Relaxed structures: CuSn with Ni on 4 of 10 Cu sites

The cell and atoms relaxed within their starting symmetry. The learned potential PET-MAD chose the sites of any additives.

The crystal (Cu6Ni4Sn10), relaxed in r2SCAN:
{"group": "P-1", "cell": {"a": 6.476, "b": 6.992, "c": 8.629, "alpha": 66.14, "beta": 88.92, "gamma": 89.99}, "sites": [["Cu", "1a", 0, 0, 0], ["Cu", "1e", 0.5, 0.5, 0], ["Cu", "2i", 0.2044, 0.6024, 0.8], ["Cu", "2i", 0.3999, 0.2035, 0.599], ["Ni", "2i", 0.0996, 0.2993, 0.4001], ["Ni", "2i", 0.3004, 0.899, 0.2], ["Sn", "2i", 0.0399, 0.9873, 0.6933], ["Sn", "2i", 0.1507, 0.6139, 0.1096], ["Sn", "2i", 0.2383, 0.5875, 0.4931], ["Sn", "2i", 0.3565, 0.2073, 0.9052], ["Sn", "2i", 0.4373, 0.1784, 0.2999]]}
